Orthorhombic Ti2CuAl3 from first principles

This crystal was modelled from Ti2PtAl3 (Cmmm; itself a constructed crystal) by replacing Pt by Cu.

Structure relaxed by r2SCAN in a DFT program. Relaxed separately: the hybrid HSE06.

Computing times, on virtual CPUs of a shared AMD EPYC server
Method | k-points | One run
r2SCAN | 10×10×9 | 56 s on 1 CPU
r2SCAN+SOC | 10×10×9 | 2.3 min on 1 CPU
HSE06 | 8×8×7 | 50 s on 4 CPUs
HISS | 8×8×7 | 67 s on 4 CPUs
PBEsol+DMFT (w2dynamics) | 10×8×10 | not given
One run is the wall time to compute the 6-atom cell from scratch, at fixed geometry with those k-points, plus any analysis of its bands, orbitals and charges, which differs between methods. DMFT's k-points and times are for primitive cells, which can have fewer atoms, and one run covers its bands and all the iterations of its loop.

The plasma energy is the unscreened one, from the bands' slopes on the Fermi surface, which was sampled on a fine grid of its own, and not on the k-mesh. It is not the plasmon's energy, which is shifted by transitions between bands. Among metals that have been measured, Drude fits to optical data mostly come within 10% of such values for simple and noble metals. They are up to about 40% lower for transition metals and their compounds, and lower still for strongly correlated ones. The mean over directions is a root mean square. The resistivity is only the part that phonons cause in a perfect, ordered crystal, by the Boltzmann equation with harmonic phonons and no thermal expansion. In tests, half of 74 compounds measured 1.1 to 2 times r2SCAN's value, or 1.2 to 2.1 times PBEsol's, in part from their defects. A quarter measured more, carbides often several times as much, and a few about a third less than was computed. The mean over directions is the inverse of the mean conductivity, and is near a polycrystal's value. HSE06 tends to make a metal's bands too wide and its moments too large, so a GGA is often nearer to measurement.

The crystal is orthorhombic (Cmmm). Its primitive cell in POSCAR format:
Ti2CuAl3
1.0
1.8905 -5.9897 0
1.8905 5.9897 0
0 0 3.9801
Al Ti Cu
3 2 1
Direct
0 0 0
0.8353 0.1647 0.5
0.1647 0.8353 0.5
0.6626 0.3374 0
0.3374 0.6626 0
0.5 0.5 0.5

Property | Method and value
Formation energy (eV/atom) | r2SCAN gives −0.424, HSE06 gives −0.427
Volume per atom (Å³) | r2SCAN gives 15.02, HSE06 gives 15.11
Resistivity from phonons at 300 K (mean over directions), in μΩ cm | r2SCAN gives 18.0
Drude plasma energy (mean over directions), in eV | r2SCAN gives 3.59

It has no band gap in r2SCAN, and the states at the Fermi level are mainly Ti d. It has none in HSE06 or HISS either. The force field EAM disagrees on the volume per atom, giving 16.27 Å³. Dynamical mean-field theory (PBEsol+DMFT in w2dynamics; U = 3.7 eV and J = 0.57 eV on Ti d) describes the paramagnet at 600 K. Such results depend on U and J. The paramagnet is a Fermi liquid. It has a mass enhancement of 1.2 and no large unscreened d moment.

At 0 K, r2SCAN finds no imaginary vibration in a supercell of 288 atoms.